Relaxed structures from a DFT study of these cases:
- Mo (Im-3m)
- pseudomorphic Mo on bare θ-TaN(0001), ending in Ta

They can include metastable forms and reference structures, such as a clean host or a free molecule. Learned potentials proposed many of the starting structures, and made any amorphous part.

Whole layers (MoN3Ta4, net moment 0.3 μB), relaxed in r2SCAN+rVV10 with the first 3 atoms held:
8
Lattice="2.5375 -1.465 0 0 2.93 0 0 0 30.6" pbc="T T F"
Ta 0 0 2
N 0.846 1.465 3.44
Ta 0 0 4.88
N 0.846 1.465 6.323
Ta 0 0 7.767
N 0.846 1.465 9.196
Ta 0 0 10.65
Mo 0.846 1.465 13.065

Whole layers (MoN3Ta4, net moment 0.3 μB), relaxed in r2SCAN+rVV10 with the first 3 atoms held:
8
Lattice="2.5375 -1.465 0 0 2.93 0 0 0 30.6" pbc="T T F"
Ta 0 0 2
N 0.846 1.465 3.44
Ta 0 0 4.88
N 0.847 1.465 6.325
Ta 2.537 -1.465 7.766
N 0.845 1.465 9.193
Ta 0.065 0 10.651
Mo 1.264 0 12.948

Whole layers (MoN3Ta4, net moment 0.3 μB), relaxed in r2SCAN+rVV10 with the first 3 atoms held:
8
Lattice="2.5375 -1.465 0 0 2.93 0 0 0 30.6" pbc="T T F"
Ta 0 0 2
N 0.846 1.465 3.44
Ta 0 0 4.88
N 0.846 1.465 6.323
Ta 0 0 7.766
N 0.846 1.465 9.195
Ta 0 0 10.661
Mo 0 0 13.253

Whole layers (MoN3Ta4), relaxed in PBEsol with the first 3 atoms held:
8
Lattice="2.5375 -1.465 0 0 2.93 0 0 0 30.6" pbc="T T F"
Ta 0 0 2
N 0.846 1.465 3.44
Ta 0 0 4.88
N 0.846 1.465 6.315
Ta 2.537 -1.463 7.754
N 0.845 1.467 9.157
Ta 0.025 2.887 10.642
Mo 1.302 0.677 12.792

Whole layers (MoN3Ta4), relaxed in rev-vdW-DF2 with the first 3 atoms held:
8
Lattice="2.5375 -1.465 0 0 2.93 0 0 0 30.6" pbc="T T F"
Ta 0 0 2
N 0.846 1.465 3.44
Ta 0 0 4.88
N 0.846 1.466 6.328
Ta 2.536 -1.462 7.779
N 0.844 1.468 9.199
Ta 0.02 2.896 10.69
Mo 1.294 0.689 12.88

Whole layers (MoN3Ta4), relaxed in RPBE with the first 3 atoms held:
8
Lattice="2.5375 -1.465 0 0 2.93 0 0 0 30.6" pbc="T T F"
Ta 0 0 2
N 0.846 1.465 3.44
Ta 0 0 4.88
N 0.846 1.465 6.346
Ta 2.536 1.465 7.811
N 0.847 1.466 9.253
Ta 0.044 -0.006 10.749
Mo 1.215 0.665 13.011

Whole layers (MoN3Ta4, net moment 0.3 μB), relaxed in r2SCAN+rVV10 with the first 3 atoms held:
8
Lattice="2.5375 -1.465 0 0 2.93 0 0 0 30.6" pbc="T T F"
Ta 0 0 2
N 0.846 1.465 3.44
Ta 0 0 4.88
N 0.846 1.464 6.321
Ta 2.535 1.466 7.766
N 0.844 1.468 9.178
Ta 0.037 2.901 10.667
Mo 1.272 0.657 12.826

Whole layers (Mo2N3Ta4, net moment 0.3 μB), relaxed in r2SCAN+rVV10 with the first 3 atoms held:
9
Lattice="2.5375 -1.465 0 0 2.93 0 0 0 30.6" pbc="T T F"
Ta 0 0 2
N 0.846 1.465 3.44
Ta 0 0 4.88
N 0.846 1.465 6.319
Ta 2.537 1.464 7.767
N 0.844 1.463 9.184
Ta 0.003 0.005 10.654
Mo 0.732 1.268 13.087
Mo 2.02 0.569 15.047

Whole layers (Mo2N3Ta4, net moment 0.3 μB), relaxed in r2SCAN+rVV10 with the first 3 atoms held:
9
Lattice="2.5375 -1.465 0 0 2.93 0 0 0 30.6" pbc="T T F"
Ta 0 0 2
N 0.846 1.465 3.44
Ta 0 0 4.88
N 0.846 1.465 6.324
Ta 2.536 1.465 7.767
N 0.844 1.465 9.193
Ta 0.019 0 10.65
Mo 1.513 0 13.077
Mo 1.531 1.465 15.035

Whole layers (Mo2N3Ta4, net moment 0.3 μB), relaxed in r2SCAN+rVV10 with the first 3 atoms held:
9
Lattice="2.5375 -1.465 0 0 2.93 0 0 0 30.6" pbc="T T F"
Ta 0 0 2
N 0.846 1.465 3.44
Ta 0 0 4.88
N 0.846 1.465 6.319
Ta 2.537 1.465 7.767
N 0.845 1.465 9.178
Ta 2.528 1.465 10.654
Mo 1.097 1.465 13.039
Mo 2.438 0 15.074

Whole layers (Mo2N3Ta4, net moment 0.3 μB), relaxed in r2SCAN+rVV10 with the first 3 atoms held:
9
Lattice="2.5375 -1.465 0 0 2.93 0 0 0 30.6" pbc="T T F"
Ta 0 0 2
N 0.846 1.465 3.44
Ta 0 0 4.88
N 0.845 1.465 6.322
Ta 2.537 -1.465 7.766
N 0.844 1.465 9.187
Ta 2.515 1.465 10.658
Mo 0.107 1.465 13.009
Mo 1.229 1.465 15.065

Whole layers (Mo2N3Ta4, net moment 0.3 μB), relaxed in r2SCAN+rVV10 with the first 3 atoms held:
9
Lattice="2.5375 -1.465 0 0 2.93 0 0 0 30.6" pbc="T T F"
Ta 0 0 2
N 0.846 1.465 3.44
Ta 0 0 4.88
N 0.846 1.465 6.325
Ta 2.536 -1.463 7.766
N 0.844 1.467 9.188
Ta 0.006 2.918 10.653
Mo 1.25 0.765 12.986
Mo 2.502 -1.4 14.985

Whole layers (Mo2N3Ta4, net moment 1.2 μB), relaxed in r2SCAN+rVV10 with the first 3 atoms held:
9
Lattice="2.5375 -1.465 0 0 2.93 0 0 0 30.6" pbc="T T F"
Ta 0 0 2
N 0.846 1.465 3.44
Ta 0 0 4.88
N 0.846 1.465 6.327
Ta 0 0 7.766
N 0.846 1.465 9.189
Ta 0 0 10.657
Mo 0 0 13.303
Mo 0.846 1.465 15.15

Whole layers (Mo2N3Ta4, net moment 0.3 μB), relaxed in r2SCAN+rVV10 with the first 3 atoms held:
9
Lattice="2.5375 -1.465 0 0 2.93 0 0 0 30.6" pbc="T T F"
Ta 0 0 2
N 0.846 1.465 3.44
Ta 0 0 4.88
N 0.846 1.465 6.326
Ta 2.537 1.465 7.767
N 0.844 1.465 9.192
Ta 0.009 0 10.649
Mo 1.446 0 13.016
Mo 0.087 1.465 15.076

Whole layers (Mo2N3Ta4, net moment 0.3 μB), relaxed in r2SCAN+rVV10 with the first 3 atoms held:
9
Lattice="2.5375 -1.465 0 0 2.93 0 0 0 30.6" pbc="T T F"
Ta 0 0 2
N 0.846 1.465 3.44
Ta 0 0 4.88
N 0.846 1.465 6.319
Ta 0 0 7.767
N 0.845 1.466 9.184
Ta 0.003 2.924 10.654
Mo 0.734 1.659 13.087
Mo 2.021 -0.571 15.046

Whole layers (Mo2N3Ta4), relaxed in PBEsol with the first 3 atoms held:
9
Lattice="2.5375 -1.465 0 0 2.93 0 0 0 30.6" pbc="T T F"
Ta 0 0 2
N 0.846 1.465 3.44
Ta 0 0 4.88
N 0.846 1.465 6.317
Ta 2.536 -1.462 7.755
N 0.844 1.468 9.168
Ta 0.006 2.92 10.628
Mo 1.228 0.804 12.954
Mo 2.469 -1.345 14.931

Whole layers (Mo2N3Ta4), relaxed in rev-vdW-DF2 with the first 3 atoms held:
9
Lattice="2.5375 -1.465 0 0 2.93 0 0 0 30.6" pbc="T T F"
Ta 0 0 2
N 0.846 1.465 3.44
Ta 0 0 4.88
N 0.846 1.465 6.329
Ta 2.536 -1.463 7.78
N 0.845 1.467 9.205
Ta 0.006 2.92 10.679
Mo 1.222 0.814 13.024
Mo 2.466 -1.34 15.031

Whole layers (Mo2N3Ta4), relaxed in RPBE with the first 3 atoms held:
9
Lattice="2.5375 -1.465 0 0 2.93 0 0 0 30.6" pbc="T T F"
Ta 0 0 2
N 0.846 1.465 3.44
Ta 0 0 4.88
N 0.846 1.465 6.346
Ta 2.537 -1.464 7.811
N 0.846 1.466 9.254
Ta 0.006 2.92 10.741
Mo 1.218 0.821 13.128
Mo 2.468 -1.344 15.161

Whole layers (Mo3N3Ta4, net moment 0.3 μB), relaxed in r2SCAN+rVV10 with the first 3 atoms held:
10
Lattice="2.5375 -1.465 0 0 2.93 0 0 0 30.6" pbc="T T F"
Ta 0 0 2
N 0.846 1.465 3.44
Ta 0 0 4.88
N 0.846 1.465 6.321
Ta 2.536 -1.464 7.766
N 0.846 1.466 9.182
Ta 0.01 2.908 10.655
Mo 1.285 0.703 12.922
Mo 2.535 1.465 15.159
Mo 1.29 -0.729 17.152

Whole layers (Mo3N3Ta4, net moment 0.3 μB), relaxed in r2SCAN+rVV10 with the first 3 atoms held:
10
Lattice="2.5375 -1.465 0 0 2.93 0 0 0 30.6" pbc="T T F"
Ta 0 0 2
N 0.846 1.465 3.44
Ta 0 0 4.88
N 0.846 1.465 6.322
Ta 0.002 0 7.767
N 0.847 1.465 9.188
Ta 2.522 1.464 10.657
Mo 0.051 1.456 13.014
Mo 1.318 0.707 15.234
Mo 0.053 1.429 17.238

Whole layers (Mo3N3Ta4, net moment 0.3 μB), relaxed in r2SCAN+rVV10 with the first 3 atoms held:
10
Lattice="2.5375 -1.465 0 0 2.93 0 0 0 30.6" pbc="T T F"
Ta 0 0 2
N 0.846 1.465 3.44
Ta 0 0 4.88
N 0.846 1.465 6.321
Ta 0 2.929 7.766
N 0.847 1.464 9.182
Ta 0.011 0.022 10.655
Mo 1.284 -0.705 12.922
Mo 2.526 1.455 15.158
Mo 1.282 0.717 17.152

Whole layers (Mo3N3Ta4, net moment 0.3 μB), relaxed in r2SCAN+rVV10 with the first 3 atoms held:
10
Lattice="2.5375 -1.465 0 0 2.93 0 0 0 30.6" pbc="T T F"
Ta 0 0 2
N 0.846 1.465 3.44
Ta 0 0 4.88
N 0.846 1.465 6.322
Ta 2.537 1.464 7.767
N 0.845 1.464 9.188
Ta 0.008 0.013 10.657
Mo 1.251 2.151 13.013
Mo 1.275 0.68 15.233
Mo 1.284 2.136 17.237

Whole layers (Mo3N3Ta4, net moment 0.3 μB), relaxed in r2SCAN+rVV10 with the first 3 atoms held:
10
Lattice="2.5375 -1.465 0 0 2.93 0 0 0 30.6" pbc="T T F"
Ta 0 0 2
N 0.846 1.465 3.44
Ta 0 0 4.88
N 0.846 1.465 6.322
Ta 0.002 0.001 7.767
N 0.847 1.466 9.188
Ta 2.522 1.465 10.657
Mo 0.053 1.484 13.014
Mo 1.327 -0.707 15.234
Mo 0.064 1.5 17.238

Whole layers (Mo3N3Ta4, net moment 0.3 μB), relaxed in r2SCAN+rVV10 with the first 3 atoms held:
10
Lattice="2.5375 -1.465 0 0 2.93 0 0 0 30.6" pbc="T T F"
Ta 0 0 2
N 0.846 1.465 3.44
Ta 0 0 4.88
N 0.846 1.465 6.322
Ta 0.003 0 7.766
N 0.847 1.464 9.185
Ta 2.527 1.464 10.655
Mo 0.003 1.462 12.948
Mo 0.019 -0.007 15.153
Mo 0.025 1.457 17.169

Whole layers (Mo3N3Ta4, net moment 0.3 μB), relaxed in r2SCAN+rVV10 with the first 3 atoms held:
10
Lattice="2.5375 -1.465 0 0 2.93 0 0 0 30.6" pbc="T T F"
Ta 0 0 2
N 0.846 1.465 3.44
Ta 0 0 4.88
N 0.846 1.465 6.318
Ta 0 0 7.767
N 0.845 1.465 9.179
Ta 2.522 1.465 10.655
Mo 1.189 1.465 13.034
Mo 2.368 0 15.212
Mo 1.095 0 17.277

Whole layers (Mo3N3Ta4, net moment 0.3 μB), relaxed in r2SCAN+rVV10 with the first 3 atoms held:
10
Lattice="2.5375 -1.465 0 0 2.93 0 0 0 30.6" pbc="T T F"
Ta 0 0 2
N 0.846 1.465 3.44
Ta 0 0 4.88
N 0.846 1.465 6.322
Ta 2.537 1.464 7.766
N 0.845 1.465 9.182
Ta 0.014 0.02 10.655
Mo 1.287 -0.703 12.922
Mo 0.003 -0.002 15.159
Mo 2.524 0.018 17.152

Whole layers (Mo3N3Ta4, net moment 0.3 μB), relaxed in r2SCAN+rVV10 with the first 3 atoms held:
10
Lattice="2.5375 -1.465 0 0 2.93 0 0 0 30.6" pbc="T T F"
Ta 0 0 2
N 0.846 1.465 3.44
Ta 0 0 4.88
N 0.846 1.465 6.319
Ta 2.537 1.465 7.767
N 0.844 1.465 9.18
Ta 2.528 1.465 10.657
Mo 1.219 1.465 13.018
Mo 2.429 0 15.282
Mo 2.419 1.465 17.271

Whole layers (Mo3N3Ta4, net moment 0.3 μB), relaxed in r2SCAN+rVV10 with the first 3 atoms held:
10
Lattice="2.5375 -1.465 0 0 2.93 0 0 0 30.6" pbc="T T F"
Ta 0 0 2
N 0.846 1.465 3.44
Ta 0 0 4.88
N 0.846 1.465 6.322
Ta 2.536 1.462 7.766
N 0.846 1.464 9.184
Ta 0.006 0.01 10.655
Mo 1.268 2.195 12.948
Mo 2.528 1.447 15.152
Mo 1.256 2.174 17.168

Whole layers (Mo3N3Ta4, net moment 0.3 μB), relaxed in r2SCAN+rVV10 with the first 3 atoms held:
10
Lattice="2.5375 -1.465 0 0 2.93 0 0 0 30.6" pbc="T T F"
Ta 0 0 2
N 0.846 1.465 3.44
Ta 0 0 4.88
N 0.846 1.465 6.322
Ta 2.537 -1.462 7.766
N 0.847 1.466 9.184
Ta 0.007 2.92 10.655
Mo 1.269 0.735 12.948
Mo 2.529 -1.446 15.152
Mo 1.256 0.756 17.168

Whole layers (Mo3N3Ta4, net moment 0.3 μB), relaxed in r2SCAN+rVV10 with the first 3 atoms held:
10
Lattice="2.5375 -1.465 0 0 2.93 0 0 0 30.6" pbc="T T F"
Ta 0 0 2
N 0.846 1.465 3.44
Ta 0 0 4.88
N 0.846 1.465 6.327
Ta 2.536 1.465 7.766
N 0.845 1.465 9.195
Ta 0.037 0 10.651
Mo 1.322 0 12.976
Mo 0.091 1.465 15.252
Mo 0.079 0 17.231

Whole layers (Mo3N3Ta4, net moment 0.3 μB), relaxed in r2SCAN+rVV10 with the first 3 atoms held:
10
Lattice="2.5375 -1.465 0 0 2.93 0 0 0 30.6" pbc="T T F"
Ta 0 0 2
N 0.846 1.465 3.44
Ta 0 0 4.88
N 0.847 1.465 6.325
Ta 2.537 -1.465 7.766
N 0.846 1.465 9.195
Ta 0.039 0 10.652
Mo 1.34 0 13.009
Mo 1.563 1.465 15.227
Mo 1.625 0 17.227

Whole layers (Mo3N3Ta4, net moment 0.3 μB), relaxed in r2SCAN+rVV10 with the first 3 atoms held:
10
Lattice="2.5375 -1.465 0 0 2.93 0 0 0 30.6" pbc="T T F"
Ta 0 0 2
N 0.846 1.465 3.44
Ta 0 0 4.88
N 0.846 1.465 6.319
Ta 0 0 7.767
N 0.846 1.465 9.179
Ta 2.526 1.465 10.656
Mo 1.23 1.465 13.016
Mo 2.486 0 15.279
Mo 1.041 1.465 17.408

Whole layers (Mo3N3Ta4, net moment 0.3 μB), relaxed in r2SCAN+rVV10 with the first 3 atoms held:
10
Lattice="2.5375 -1.465 0 0 2.93 0 0 0 30.6" pbc="T T F"
Ta 0 0 2
N 0.846 1.465 3.44
Ta 0 0 4.88
N 0.846 1.465 6.322
Ta 0.003 0 7.766
N 0.849 1.463 9.182
Ta 2.515 1.465 10.655
Mo 2.508 0 12.923
Mo 0.014 0.005 15.16
Mo 1.274 0.716 17.154

Whole layers (Mo3N3Ta4), relaxed in PBEsol with the first 3 atoms held:
10
Lattice="2.5375 -1.465 0 0 2.93 0 0 0 30.6" pbc="T T F"
Ta 0 0 2
N 0.846 1.465 3.44
Ta 0 0 4.88
N 0.845 1.465 6.315
Ta 2.535 -1.463 7.755
N 0.845 1.464 9.165
Ta 0.006 2.917 10.63
Mo 1.258 0.749 12.916
Mo 2.506 -1.413 15.1
Mo 1.227 0.8 17.1

Whole layers (Mo3N3Ta4), relaxed in rev-vdW-DF2 with the first 3 atoms held:
10
Lattice="2.5375 -1.465 0 0 2.93 0 0 0 30.6" pbc="T T F"
Ta 0 0 2
N 0.846 1.465 3.44
Ta 0 0 4.88
N 0.846 1.465 6.327
Ta 2.536 -1.463 7.779
N 0.846 1.465 9.202
Ta 0.007 2.919 10.681
Mo 1.256 0.756 12.989
Mo 2.504 -1.407 15.195
Mo 1.227 0.805 17.226

Whole layers (Mo3N3Ta4), relaxed in RPBE with the first 3 atoms held:
10
Lattice="2.5375 -1.465 0 0 2.93 0 0 0 30.6" pbc="T T F"
Ta 0 0 2
N 0.846 1.465 3.44
Ta 0 0 4.88
N 0.846 1.465 6.344
Ta 2.536 -1.463 7.811
N 0.846 1.466 9.251
Ta 0.005 2.923 10.743
Mo 1.252 0.767 13.097
Mo 2.505 -1.402 15.336
Mo 1.229 0.808 17.397
